Relaxed point defects in In2BeSiN4 (I-4)

Each is one defect in a periodic cell, named by the atoms that it adds and removes. Nearby atoms may have rearranged, and its site needn't be the most stable one. Unless it was free, the lattice is the bulk crystal's, which may come from another functional.

One interstitial N atom (Be10In20N41Si10, charge +1), loosely relaxed in r2SCAN:
81
Lattice="-4.596 0 -8.645 -4.596 -9.192 0 -9.192 4.596 0" pbc="T T T"
In -13.77 -4.594 -8.64
Si -16.065 -2.294 -8.644
In -13.773 0 -8.636
N -6.059 -1.228 -7.771
N -7.761 1.137 -7.688
N -15.256 -5.754 -7.584
N -10.673 -5.782 -7.58
N -7.701 -3.469 -7.621
N -16.909 -3.424 -7.556
N -12.298 -3.427 -7.585
N -15.25 -1.17 -7.574
N -10.662 -1.168 -7.604
N -12.315 1.192 -7.586
Be -7.108 -0.161 -6.857
In -9.215 -2.369 -6.561
In -9.119 -6.765 -6.534
Be -16.053 -4.587 -6.455
Be -11.491 -4.594 -6.505
Be -6.859 -4.586 -6.495
In -13.771 -2.294 -6.49
In -4.599 -2.237 -6.479
Be -11.491 0.014 -6.502
In -9.185 2.275 -6.528
N -6.049 -0.034 -5.703
N -8.125 -0.876 -5.465
N -12.665 -5.416 -5.437
N -8.013 -5.415 -5.357
N -14.902 -3.762 -5.395
N -10.314 -3.793 -5.406
N -5.707 -3.743 -5.408
N -12.642 -0.821 -5.408
N -10.32 0.827 -5.421
N -3.407 -0.814 -5.329
N -5.507 0.953 -5.093
In -11.475 -2.303 -4.36
In -6.853 -2.258 -4.351
Si -9.201 -0.011 -4.374
In -6.849 -6.902 -4.287
Si -13.773 -4.585 -4.339
Si -9.166 -4.577 -4.323
Si -13.771 0.011 -4.342
In -11.452 2.274 -4.311
In -11.535 -6.743 -4.241
Si -4.405 -0.057 -4.109
N -5.389 -5.714 -3.261
N -12.937 -3.465 -3.273
N -3.752 -3.475 -3.266
N -8.345 -3.44 -3.276
N -9.991 -1.142 -3.295
N -8.323 1.105 -3.328
N -9.96 3.447 -3.273
N -9.972 -5.712 -3.241
N -5.38 -1.14 -3.178
N -8.234 -8.07 -3.124
In -6.885 -4.582 -2.193
Be -13.761 -2.292 -2.171
Be -9.168 -2.287 -2.182
Be -4.583 -2.323 -2.158
In -11.478 -0.045 -2.204
In -6.902 0 -2.159
Be -9.173 2.287 -2.188
Be -9.148 -6.88 -2.125
In -11.459 -4.56 -2.149
In -2.186 -0.051 -2.094
N -5.714 -7.706 -1.064
N -8.002 -6.043 -1.073
N -10.335 -3.117 -1.056
N -5.761 -3.135 -1.077
N -12.602 -1.487 -1.075
N -8.024 -1.472 -1.082
N -3.421 -1.524 -1.114
N -10.329 1.412 -1.142
N -5.765 1.488 -1.092
N -8.002 3.124 -1.105
In -4.598 -4.61 -0.059
Si -2.29 -2.382 -0.097
In -4.637 -0.041 -0.114
Si -6.885 -6.902 -0.035
In -13.737 -4.595 -0.03
Si -6.894 -2.3 -0.018
Si -6.888 2.309 -0.011

One interstitial N atom (Be10In20N41Si10, charge +3), loosely relaxed in r2SCAN:
81
Lattice="-4.596 0 -8.645 -4.596 -9.192 0 -9.192 4.596 0" pbc="T T T"
In -18.357 -4.598 -8.628
N -16.83 -3.403 -7.663
N -6.093 -1.238 -7.655
N -10.664 -5.779 -7.581
N -15.272 -5.735 -7.59
N -7.719 -3.488 -7.603
N -12.31 -3.432 -7.576
N -15.247 -1.161 -7.593
N -10.664 -1.182 -7.589
N -7.712 1.11 -7.616
N -12.305 1.179 -7.579
Be -7.158 -0.228 -6.783
In -8.991 -6.657 -6.694
Be -15.921 -4.452 -6.673
In -13.849 2.191 -6.552
In -9.184 2.288 -6.557
Be -11.495 -4.59 -6.506
Be -6.871 -4.594 -6.488
In -9.21 -2.363 -6.52
In -13.773 -2.284 -6.494
Be -11.477 -0.021 -6.508
N -4.888 0.342 -5.991
N -12.694 -5.408 -5.457
N -8.011 -0.859 -5.464
N -3.932 -0.51 -5.48
N -10.279 0.794 -5.461
N -14.964 -3.775 -5.426
N -10.319 -3.809 -5.397
N -5.735 -3.777 -5.375
N -12.643 -0.826 -5.398
N -8.008 -5.427 -5.339
N -5.6 0.871 -5.034
Si -13.806 -4.58 -4.377
In -11.478 -2.319 -4.352
Si -9.146 -0.031 -4.392
In -6.87 -6.919 -4.28
In -11.561 -6.744 -4.29
Si -9.186 -4.601 -4.312
In -6.897 -2.313 -4.314
Si -13.781 -0.021 -4.336
In -11.359 2.12 -4.226
Si -4.589 -0.015 -3.856
N -5.4 -5.731 -3.251
N -12.974 -3.483 -3.292
N -8.354 -3.476 -3.261
N -3.77 -3.453 -3.281
N -9.969 -1.145 -3.319
N -8.346 1.13 -3.328
N -10.025 3.46 -3.313
N -9.994 -5.747 -3.243
N -8.265 -8.066 -3.067
N -5.482 -1.186 -3.09
In -11.488 -4.57 -2.16
In -6.9 -4.62 -2.171
Be -13.77 -2.306 -2.182
Be -9.167 -2.31 -2.196
In -11.455 -0.068 -2.2
Be -9.179 2.279 -2.175
Be -9.186 -6.865 -2.076
Be -4.616 -2.343 -2.105
In -2.192 -0.058 -2.053
In -6.984 0.033 -2.1
N -10.315 -3.118 -1.121
N -5.781 -3.147 -1.073
N -12.597 -1.481 -1.107
N -8.037 -1.489 -1.069
N -3.436 -1.52 -1.084
N -10.353 1.434 -1.126
N -5.776 1.485 -1.058
N -8.036 3.125 -1.094
N -5.713 -7.722 -1.05
N -8.013 -6.073 -1.036
In -4.601 -4.592 -0.094
Si -2.316 -2.378 -0.054
Si -11.421 -2.276 -0.072
In -4.639 -0.034 -0.064
Si -6.874 -6.922 -0.007
In -9.162 -4.577 -0.026
Si -6.9 -2.309 -0.003
In -9.188 -0.018 -0.014
Si -6.906 2.323 -0.01

One interstitial N atom (Be10In20N41Si10, charge -1), loosely relaxed in r2SCAN:
81
Lattice="-4.596 0 -8.645 -4.596 -9.192 0 -9.192 4.596 0" pbc="T T T"
Si -11.462 -6.856 -8.588
In -13.76 -4.592 -8.615
In -18.265 -4.505 -8.632
Si -16.041 -2.266 -8.62
In -8.982 -0.072 -8.613
Si -11.447 2.289 -8.616
N -6.625 -0.966 -8.32
N -7.717 -3.477 -7.639
N -12.288 -3.42 -7.555
N -10.603 -1.172 -7.596
N -15.212 -1.136 -7.578
N -12.284 1.162 -7.563
N -15.256 -5.742 -7.549
N -10.628 -5.732 -7.531
N -16.827 -3.364 -7.517
N -7.698 1.288 -7.467
N -5.764 -0.765 -7.19
Be -11.453 -4.581 -6.461
Be -6.865 -4.601 -6.505
In -13.785 -2.307 -6.485
In -9.118 -2.284 -6.506
Be -11.451 0.001 -6.485
In -9.171 -6.884 -6.437
Be -16.058 -4.569 -6.433
In -13.709 2.322 -6.437
In -9.197 2.335 -6.428
Be -6.808 0.191 -6.284
N -8.022 -5.418 -5.358
N -14.886 -3.761 -5.353
N -10.27 -3.765 -5.394
N -5.716 -3.786 -5.429
N -12.632 -0.851 -5.416
N -8.038 -0.773 -5.386
N -12.629 -5.382 -5.344
N -3.416 -0.777 -5.309
N -10.319 0.845 -5.343
N -5.68 0.972 -5.203
In -11.462 -2.32 -4.356
In -6.887 -2.287 -4.384
Si -13.793 -0.041 -4.371
In -6.901 -6.937 -4.273
Si -13.764 -4.579 -4.277
Si -9.159 -4.587 -4.304
Si -9.168 0.011 -4.302
In -11.493 -6.821 -4.217
Si -4.564 0.029 -4.24
In -11.487 2.328 -4.229
N -5.41 -5.746 -3.272
N -3.792 -3.525 -3.321
N -8.336 -3.442 -3.264
N -9.985 -1.16 -3.278
N -5.461 -1.149 -3.306
N -9.973 -5.686 -3.193
N -12.929 -3.446 -3.222
N -8.344 1.125 -3.216
N -9.974 3.48 -3.211
N -8.315 -8.082 -3.139
Be -4.703 -2.37 -2.293
In -6.905 -4.625 -2.191
Be -9.152 -2.285 -2.161
In -11.505 -0.076 -2.247
Be -9.182 2.286 -2.153
Be -9.146 -6.901 -2.095
Be -4.579 -6.875 -2.145
In -11.457 -4.568 -2.119
In -6.831 -0.002 -2.127
In -2.23 -0.052 -1.99
N -3.593 -1.656 -1.362
N -10.377 1.384 -1.158
N -5.807 -3.176 -1.094
N -12.588 -1.477 -1.057
N -8.001 -1.463 -1.052
N -5.714 -7.639 -1.026
N -7.999 -6.05 -1.028
N -10.317 -3.1 -1.042
N -5.702 1.455 -1.01
N -8.002 3.115 -1.037
Si -2.481 -2.445 -0.27
In -4.62 -4.624 -0.027
Si -6.87 -2.304 0.001
In -9.173 0.028 -0.008

One interstitial N atom (Be10In20N41Si10, charge -3), loosely relaxed in r2SCAN:
81
Lattice="-4.596 0 -8.645 -4.596 -9.192 0 -9.192 4.596 0" pbc="T T T"
Si -11.527 -6.892 -8.637
Si -16.105 -2.354 -8.633
Si -6.739 -2.393 -8.567
In -4.643 -0.057 -8.607
In -9.157 -0.038 -8.626
Si -11.42 2.291 -8.628
N -14.789 1.244 -7.67
N -10.702 -5.774 -7.569
N -15.231 -5.691 -7.602
N -16.95 -3.487 -7.585
N -12.31 -3.422 -7.583
N -7.925 -3.437 -7.631
N -15.279 -1.288 -7.612
N -10.661 -1.196 -7.566
N -6.22 -0.95 -7.606
N -12.041 1.163 -7.539
N -7.808 1.249 -7.542
Be -6.56 -4.337 -6.813
In -9.187 -6.894 -6.5
Be -16.076 -4.583 -6.486
Be -11.508 -4.597 -6.48
In -9.22 -2.332 -6.461
In -13.788 -2.243 -6.517
Be -11.446 0.019 -6.475
Be -6.933 0.049 -6.505
In -13.674 2.293 -6.415
In -9.28 2.323 -6.448
N -12.668 -5.407 -5.397
N -10.372 -3.793 -5.357
N -14.904 -3.736 -5.41
N -12.666 -0.816 -5.359
N -8.087 -0.833 -5.383
N -5.723 0.828 -5.378
N -8.175 -5.513 -5.291
N -3.412 -0.832 -5.332
N -10.322 0.829 -5.313
N -5.777 -3.81 -5.191
In -11.482 -6.883 -4.353
In -6.902 -6.887 -4.337
Si -13.786 -4.554 -4.343
Si -9.246 -4.632 -4.29
Si -4.624 -4.619 -4.255
In -11.499 -2.295 -4.316
In -6.91 -2.297 -4.331
Si -9.185 -0.012 -4.296
Si -4.585 0.003 -4.313
In -11.475 2.252 -4.147
N -8.416 -3.477 -3.25
N -10.008 -1.158 -3.251
N -5.413 -1.135 -3.263
N -8.317 1.122 -3.279
N -9.982 3.531 -3.283
N -8.356 -8.071 -3.243
N -5.412 -5.796 -3.205
N -10.075 -5.735 -3.203
N -12.961 -3.456 -3.248
N -3.803 -3.517 -3.192
Be -9.188 -6.9 -2.166
In -6.904 -4.602 -2.223
Be -9.209 -2.318 -2.178
In -6.835 0.02 -2.168
Be -9.191 2.296 -2.235
Be -4.625 -6.924 -2.131
In -11.543 -4.622 -2.131
Be -4.59 -2.316 -2.134
In -11.514 -0.078 -2.121
In -2.306 -0.035 -2.111
N -10.456 1.553 -1.452
N -8.024 -6.051 -1.087
N -10.383 -3.15 -1.093
N -5.807 -3.138 -1.103
N -8 -1.483 -1.102
N -3.438 -1.503 -1.065
N -5.704 1.48 -1.084
N -5.79 -7.721 -1.047
N -12.657 -1.533 -1.049
N -8.027 3.075 -1.041
In -9.084 0.057 -0.14
In -9.171 -4.572 -0.025
In -4.661 -4.623 -0.027
Si -6.885 -2.301 -0.005

One interstitial N atom (Be10In20N41Si10, charge +2, atomic moments summing to 0.7 μB), loosely relaxed in r2SCAN:
81
Lattice="-4.596 0 -8.645 -4.596 -9.192 0 -9.192 4.596 0" pbc="T T T"
In -13.767 -4.598 -8.633
In -13.777 -0.011 -8.643
N -6.069 -1.248 -7.717
N -7.767 1.114 -7.698
N -15.261 -5.76 -7.586
N -10.674 -5.789 -7.584
N -7.714 -3.484 -7.622
N -16.898 -3.428 -7.56
N -12.295 -3.437 -7.584
N -15.252 -1.17 -7.568
N -10.669 -1.182 -7.605
N -12.312 1.178 -7.592
Be -7.15 -0.214 -6.869
In -9.033 -6.666 -6.613
In -9.222 -2.377 -6.557
Be -16.053 -4.586 -6.467
Be -11.49 -4.596 -6.503
Be -6.846 -4.58 -6.495
In -13.768 -2.301 -6.494
Be -11.487 -0.003 -6.51
In -13.781 2.312 -6.495
In -9.18 2.267 -6.532
N -6.081 0.296 -5.794
N -8.084 -0.883 -5.473
N -12.679 -5.41 -5.447
N -14.916 -3.761 -5.396
N -10.311 -3.811 -5.392
N -5.704 -3.757 -5.406
N -12.642 -0.827 -5.41
N -10.306 0.809 -5.437
N -7.996 -5.4 -5.325
N -3.441 -0.82 -5.35
N -5.491 1.04 -5.06
In -11.475 -2.305 -4.361
In -6.878 -2.303 -4.35
Si -9.185 -0.019 -4.386
In -6.842 -6.903 -4.283
Si -13.792 -4.588 -4.345
Si -9.167 -4.576 -4.3
Si -13.768 -0.003 -4.339
In -11.439 2.251 -4.332
In -11.606 -6.663 -4.141
Si -4.346 -0.097 -4.072
N -5.384 -5.721 -3.252
N -12.944 -3.473 -3.281
N -3.749 -3.477 -3.275
N -8.346 -3.442 -3.258
N -9.977 -1.149 -3.31
N -8.328 1.097 -3.324
N -9.969 3.435 -3.283
N -9.973 -5.701 -3.21
N -5.408 -1.138 -3.231
N -8.233 -8.078 -3.116
In -6.891 -4.601 -2.187
Be -13.753 -2.299 -2.173
Be -9.163 -2.283 -2.178
Be -4.58 -2.338 -2.173
In -11.463 -0.049 -2.218
In -6.911 -0.004 -2.168
Be -9.189 2.278 -2.174
Be -9.156 -6.882 -2.104
In -11.471 -4.526 -2.11
In -2.163 -0.062 -2.073
N -5.701 -7.716 -1.055
N -8.004 -6.057 -1.061
N -10.316 -3.106 -1.05
N -5.769 -3.128 -1.097
N -12.59 -1.493 -1.08
N -8.02 -1.471 -1.081
N -3.422 -1.527 -1.116
N -10.336 1.412 -1.133
N -5.77 1.479 -1.096
N -8.008 3.119 -1.105
In -4.603 -4.597 -0.103
Si -2.297 -2.39 -0.085
In -4.651 -0.056 -0.114
Si -6.881 -6.92 -0.036
In -13.744 -4.607 -0.002
Si -11.454 -2.293 -0.003
Si -6.901 -2.311 -0.02
Si -6.889 2.302 -0.013

One interstitial N atom (Be10In20N41Si10, charge -2, atomic moments summing to 0.8 μB), loosely relaxed in r2SCAN:
81
Lattice="-4.596 0 -8.645 -4.596 -9.192 0 -9.192 4.596 0" pbc="T T T"
Si -11.526 -6.891 -8.636
In -9.173 -0.029 -8.626
In -4.644 -0.03 -8.623
Si -11.43 2.289 -8.632
Si -6.809 -2.353 -8.537
N -14.825 1.224 -7.723
N -10.701 -5.779 -7.562
N -15.237 -5.706 -7.597
N -16.945 -3.477 -7.589
N -12.305 -3.434 -7.586
N -7.95 -3.416 -7.601
N -15.244 -1.303 -7.62
N -10.672 -1.19 -7.576
N -6.182 -0.97 -7.552
N -7.795 1.232 -7.55
N -12.085 1.16 -7.543
Be -6.622 -4.388 -6.825
In -9.187 -6.894 -6.492
Be -16.078 -4.58 -6.489
Be -11.508 -4.604 -6.471
In -13.778 -2.288 -6.489
Be -11.448 0.013 -6.477
Be -6.932 0.058 -6.483
In -13.688 2.337 -6.474
In -9.258 2.32 -6.456
In -9.254 -2.313 -6.435
N -12.674 -5.416 -5.381
N -14.914 -3.757 -5.391
N -12.654 -0.825 -5.374
N -8.087 -0.824 -5.375
N -3.423 -0.81 -5.354
N -5.73 0.838 -5.368
N -8.143 -5.487 -5.322
N -10.38 -3.792 -5.346
N -5.726 -3.762 -5.288
N -10.32 0.828 -5.33
In -11.488 -6.884 -4.334
In -6.903 -6.882 -4.338
Si -13.799 -4.58 -4.322
Si -9.231 -4.628 -4.302
Si -4.602 -4.6 -4.295
In -11.51 -2.3 -4.292
In -6.899 -2.296 -4.347
Si -9.19 -0.005 -4.292
Si -4.589 0.01 -4.314
In -11.492 2.278 -4.235
N -8.395 -3.473 -3.266
N -5.404 -1.14 -3.265
N -8.336 1.124 -3.255
N -10.004 3.49 -3.26
N -8.357 -8.066 -3.245
N -5.41 -5.756 -3.239
N -10.056 -5.734 -3.212
N -12.981 -3.468 -3.235
N -3.775 -3.496 -3.217
N -10.014 -1.148 -3.244
Be -9.188 -6.898 -2.166
In -6.903 -4.601 -2.212
Be -9.202 -2.321 -2.187
In -6.839 0.01 -2.178
Be -9.18 2.295 -2.192
Be -4.624 -6.909 -2.141
In -11.534 -4.628 -2.139
Be -4.581 -2.311 -2.137
In -11.511 -0.059 -2.121
In -2.313 -0.025 -2.122
N -10.433 1.536 -1.314
N -5.792 -7.715 -1.055
N -8.024 -6.054 -1.087
N -10.378 -3.155 -1.103
N -5.786 -3.143 -1.104
N -12.65 -1.519 -1.051
N -7.986 -1.506 -1.115
N -5.717 1.476 -1.084
N -3.427 -1.493 -1.047
N -8.032 3.083 -1.036
In -9.042 -0.032 -0.063
In -9.176 -4.58 -0.026
In -4.662 -4.627 -0.014
Si -11.501 -2.358 -0.001
Si -6.874 -2.317 -0.009

One interstitial Be atom (Be11In20N40Si10, charge +2), loosely relaxed in r2SCAN:
81
Lattice="-4.596 0 -8.645 -4.596 -9.192 0 -9.192 4.596 0" pbc="T T T"
Si -11.498 -6.884 -8.642
In -13.782 -4.586 -8.634
In -9.198 -4.611 -8.641
Si -16.087 -2.302 -8.617
In -13.802 -0.208 -8.633
In -9.192 -0.005 -8.643
N -5.855 -1.298 -7.738
N -12.563 1.317 -7.749
N -15.263 -5.766 -7.567
N -10.665 -5.771 -7.568
N -12.313 -3.427 -7.565
N -7.715 -3.435 -7.571
N -10.691 -1.152 -7.583
N -7.694 1.139 -7.584
N -16.897 -3.416 -7.535
N -15.279 -1.189 -7.526
Be -16.085 -4.593 -6.458
Be -11.487 -4.596 -6.481
Be -6.899 -4.595 -6.45
In -9.203 -2.312 -6.487
In -9.172 2.298 -6.489
In -9.19 -6.863 -6.443
In -13.789 -2.333 -6.439
Be -11.46 -0.088 -6.416
Be -6.902 0.055 -6.44
In -4.611 -2.29 -6.268
N -12.657 -5.421 -5.394
N -8.057 -5.416 -5.362
N -14.932 -3.78 -5.37
N -10.319 -3.778 -5.387
N -12.663 -0.82 -5.386
N -8.045 -0.835 -5.418
N -10.327 0.814 -5.419
N -5.712 0.811 -5.392
N -5.753 -3.783 -5.335
N -3.438 -0.811 -5.345
In -11.473 -6.885 -4.344
In -6.896 -6.892 -4.295
Si -13.787 -4.597 -4.326
Si -9.198 -4.602 -4.305
Si -4.598 -4.606 -4.292
In -11.484 -2.311 -4.328
In -6.938 -2.303 -4.266
Si -9.187 -0.014 -4.348
Si -4.593 0.004 -4.29
In -11.465 2.286 -4.309
N -12.969 -3.462 -3.256
N -10.002 -1.141 -3.269
N -8.358 1.128 -3.296
N -10.014 3.464 -3.262
N -8.376 -8.054 -3.233
N -10.034 -5.733 -3.239
N -5.413 -5.73 -3.239
N -8.384 -3.484 -3.229
N -3.75 -3.47 -3.24
N -5.426 -1.138 -3.246
Be -9.18 2.299 -2.336
Be -4.6 -6.875 -2.176
In -11.484 -4.566 -2.184
Be -9.188 -2.323 -2.171
Be -4.599 -2.303 -2.152
In -11.483 -0.038 -2.182
In -6.896 0.009 -2.162
In -2.299 0.002 -2.16
Be -9.19 -6.887 -2.148
In -6.898 -4.608 -2.144
N -5.783 -7.681 -1.099
N -5.75 -3.134 -1.056
N -12.611 -1.479 -1.051
N -8 -1.511 -1.102
N -3.427 -1.479 -1.068
N -5.767 1.474 -1.059
N -8.069 3.14 -1.056
N -8.043 -6.067 -1.045
N -10.364 -3.119 -1.047
N -10.312 1.45 -1.049
Be -9.184 2.286 -0.114
In -4.585 -8.997 -0.002
Si -6.888 -2.32 0
Si -2.345 -2.333 -0.015
Si -6.852 2.329 -0.012

One interstitial Si atom (Be10In20N40Si11, charge +4), loosely relaxed in r2SCAN:
81
Lattice="-4.596 0 -8.645 -4.596 -9.192 0 -9.192 4.596 0" pbc="T T T"
In -9.189 -8.848 -8.633
Si -11.524 -6.867 -8.621
In -13.768 -4.577 -8.619
In -9.21 -4.627 -8.634
Si -16.084 -2.297 -8.605
Si -11.455 -2.332 -8.63
In -13.788 -0.351 -8.62
In -9.189 -0.005 -8.601
N -5.727 -1.397 -7.909
N -12.671 1.393 -7.886
N -15.271 -5.768 -7.564
N -10.67 -5.774 -7.553
N -12.304 -3.422 -7.554
N -7.708 -3.437 -7.579
N -16.882 -3.403 -7.507
N -15.291 -1.197 -7.495
N -10.681 -1.158 -7.548
N -7.697 1.143 -7.546
Be -11.487 -4.597 -6.474
In -9.182 -2.329 -6.471
In -9.191 2.309 -6.463
In -9.187 -6.839 -6.416
Be -16.09 -4.588 -6.448
Be -6.898 -4.6 -6.441
In -13.783 -2.352 -6.411
Be -11.353 -0.24 -6.273
Be -7.032 0.229 -6.268
In -4.632 -2.28 -6.191
N -12.66 -5.417 -5.386
N -14.943 -3.781 -5.368
N -10.314 -3.784 -5.383
N -12.653 -0.831 -5.375
N -8.042 -0.838 -5.4
N -10.331 0.805 -5.397
N -5.728 0.83 -5.384
N -8.047 -5.405 -5.35
N -5.757 -3.792 -5.338
N -3.447 -0.798 -5.35
In -6.894 -6.89 -4.295
In -11.452 -6.842 -4.324
Si -13.794 -4.588 -4.334
Si -9.185 -4.591 -4.298
Si -4.599 -4.611 -4.287
In -11.484 -2.342 -4.325
Si -9.186 -0.024 -4.339
Si -4.603 0.02 -4.286
In -11.498 2.276 -4.312
In -6.931 -2.308 -4.243
N -9.988 -1.157 -3.266
N -5.417 -1.138 -3.252
N -8.335 1.121 -3.319
N -10.036 3.464 -3.295
N -8.38 -8.044 -3.237
N -10.018 -5.716 -3.219
N -5.418 -5.729 -3.239
N -12.988 -3.46 -3.246
N -8.374 -3.484 -3.217
N -3.757 -3.477 -3.232
Be -9.175 2.296 -2.551
Be -4.625 -6.868 -2.185
In -11.448 -4.495 -2.206
Be -9.168 -2.333 -2.173
Be -4.614 -2.308 -2.156
In -11.522 -0.115 -2.223
In -6.874 0.008 -2.169
In -2.317 0.004 -2.175
Be -9.175 -6.881 -2.146
In -6.892 -4.613 -2.129
N -5.837 -7.664 -1.115
N -7.951 -1.528 -1.118
N -3.449 -1.466 -1.079
N -10.34 1.395 -1.106
N -5.744 1.458 -1.061
N -8.041 3.181 -1.107
N -8.055 -6.062 -1.035
N -10.346 -3.106 -1.022
N -5.735 -3.142 -1.048
N -12.626 -1.496 -1.034
Si -9.193 2.291 -0.226
Si -2.418 -2.356 -0.057
Si -6.781 2.342 -0.038

One interstitial In atom (Be10In21N40Si10, charge +3), loosely relaxed in r2SCAN:
81
Lattice="-4.596 0 -8.645 -4.596 -9.192 0 -9.192 4.596 0" pbc="T T T"
Si -11.504 -6.877 -8.627
In -9.24 -4.61 -8.575
Si -11.449 -2.295 -8.632
Si -6.962 -2.283 -8.626
In -9.169 0.027 -8.573
Si -11.492 2.36 -8.624
N -15.252 -5.708 -7.57
N -16.93 -3.454 -7.586
N -12.285 -3.448 -7.603
N -7.742 -3.439 -7.56
N -10.677 -1.135 -7.557
N -6.125 -1.125 -7.603
N -10.685 -5.772 -7.534
N -7.724 1.201 -7.541
N -15.348 -1.289 -7.45
N -12.245 1.322 -7.419
In -13.809 0.029 -7.337
In -9.205 -6.922 -6.484
Be -16.085 -4.572 -6.478
Be -11.485 -4.606 -6.461
In -9.21 -2.293 -6.466
Be -6.928 0.041 -6.467
In -9.192 2.354 -6.479
Be -7.067 -4.617 -6.44
In -13.779 -2.561 -6.43
In -4.628 -1.986 -6.416
Be -11.356 0.049 -6.426
N -5.725 -3.747 -5.489
N -12.707 -0.825 -5.452
N -8.117 -5.436 -5.37
N -10.345 -3.749 -5.368
N -8.073 -0.827 -5.369
N -5.745 0.822 -5.363
N -12.668 -5.403 -5.344
N -14.971 -3.808 -5.309
N -3.399 -0.734 -5.335
N -10.287 0.859 -5.349
Si -4.647 -4.583 -4.352
In -11.49 -6.874 -4.309
In -6.925 -6.878 -4.3
Si -13.802 -4.593 -4.268
Si -9.229 -4.608 -4.31
In -11.509 -2.299 -4.304
In -6.918 -2.296 -4.311
Si -9.182 0.011 -4.318
Si -4.569 0.051 -4.308
In -11.473 2.327 -4.312
N -5.427 -5.704 -3.277
N -8.361 -3.496 -3.273
N -3.844 -3.409 -3.349
N -5.358 -1.174 -3.325
N -8.401 -8.026 -3.212
N -10.041 -5.714 -3.223
N -12.98 -3.438 -3.228
N -10.053 -1.074 -3.194
N -8.349 1.086 -3.165
N -10.032 3.494 -3.216
Be -9.165 -2.45 -2.197
Be -4.608 -2.284 -2.161
In -11.8 0.003 -2.196
In -6.598 0.037 -2.196
Be -9.233 2.449 -2.16
Be -4.639 -6.896 -2.15
Be -9.182 -6.848 -2.132
In -11.51 -4.586 -2.144
In -6.876 -4.589 -2.14
In -2.342 0.019 -2.135
In -9.207 -0.013 -1.339
N -7.886 -1.546 -1.202
N -10.506 1.541 -1.167
N -5.798 -7.697 -1.072
N -8.015 -6.052 -1.067
N -10.348 -3.108 -1.071
N -5.731 -3.128 -1.055
N -3.479 -1.455 -1.055
N -12.671 -1.493 -1.024
N -5.739 1.52 -0.999
N -8.058 3.13 -1.049
In -4.633 -9.152 -0.042
In -9.183 -4.605 -0.04
Si -11.51 -2.331 -0.002

One interstitial In atom (Be10In21N40Si10, charge +1), loosely relaxed in r2SCAN:
81
Lattice="-4.596 0 -8.645 -4.596 -9.192 0 -9.192 4.596 0" pbc="T T T"
In -13.775 -4.561 -8.553
Si -6.916 -2.355 -8.593
Si -11.493 -2.298 -8.623
Si -16.063 -2.242 -8.558
In -9.196 -0.054 -8.565
N -10.723 -5.75 -7.595
N -15.276 -5.75 -7.564
N -7.771 -3.518 -7.59
N -15.196 -1.072 -7.571
N -12.254 1.143 -7.604
N -7.712 1.143 -7.569
N -12.309 -3.404 -7.527
N -10.67 -1.197 -7.532
In -4.604 0.035 -7.386
N -16.724 -3.195 -7.262
N -6.24 -1.38 -7.328
Be -11.513 -4.584 -6.462
Be -6.876 -4.583 -6.471
In -9.194 -2.357 -6.48
In -13.79 -2.253 -6.462
Be -11.469 -0.019 -6.466
In -13.774 2.055 -6.458
In -9.194 2.286 -6.48
In -9.197 -6.612 -6.411
Be -15.942 -4.534 -6.409
Be -7.048 -0.068 -6.433
N -5.717 0.82 -5.474
N -12.65 -5.453 -5.358
N -10.337 -3.791 -5.353
N -8.138 -0.863 -5.356
N -3.496 -0.837 -5.438
N -10.34 0.835 -5.369
N -7.984 -5.329 -5.318
N -14.84 -3.767 -5.314
N -5.746 -3.812 -5.312
N -12.644 -0.818 -5.344
In -6.865 -6.892 -4.308
Si -13.744 -4.615 -4.287
Si -9.157 -4.557 -4.298
Si -4.584 -4.594 -4.275
In -11.491 -2.303 -4.289
In -6.909 -2.295 -4.319
Si -9.238 -0.035 -4.305
Si -4.631 -0.008 -4.348
In -11.49 2.297 -4.297
In -6.902 2.276 -4.286
N -8.432 -8.03 -3.343
N -9.938 -5.775 -3.315
N -5.417 -1.133 -3.274
N -8.365 1.061 -3.283
N -5.411 -5.695 -3.233
N -3.762 -3.453 -3.222
N -8.393 -3.431 -3.209
N -10.052 -1.132 -3.208
N -10.019 3.493 -3.177
N -12.924 -3.533 -3.149
Be -9.185 -6.898 -2.158
Be -4.651 -6.768 -2.16
In -11.197 -4.594 -2.154
In -2.566 -0.007 -2.183
Be -9.131 2.144 -2.201
In -6.934 -4.603 -2.144
Be -9.179 -2.264 -2.119
Be -4.619 -2.319 -2.143
In -11.505 -0.004 -2.102
In -6.856 0.002 -2.141
N -5.984 -7.579 -1.296
N -7.789 2.934 -1.323
In -13.775 -4.624 -1.243
N -5.793 -3.121 -1.074
N -7.998 -1.467 -1.066
N -8.109 -6.022 -1.039
N -10.33 -3.073 -0.981
N -12.645 -1.506 -1.021
N -3.457 -1.524 -1.02
N -5.662 1.411 -1.04
N -10.339 1.49 -1.048
Si -6.956 -6.886 -0.024
In -4.649 -4.6 -0.042
In -9.146 0.005 -0.041
Si -6.827 2.271 -0.032
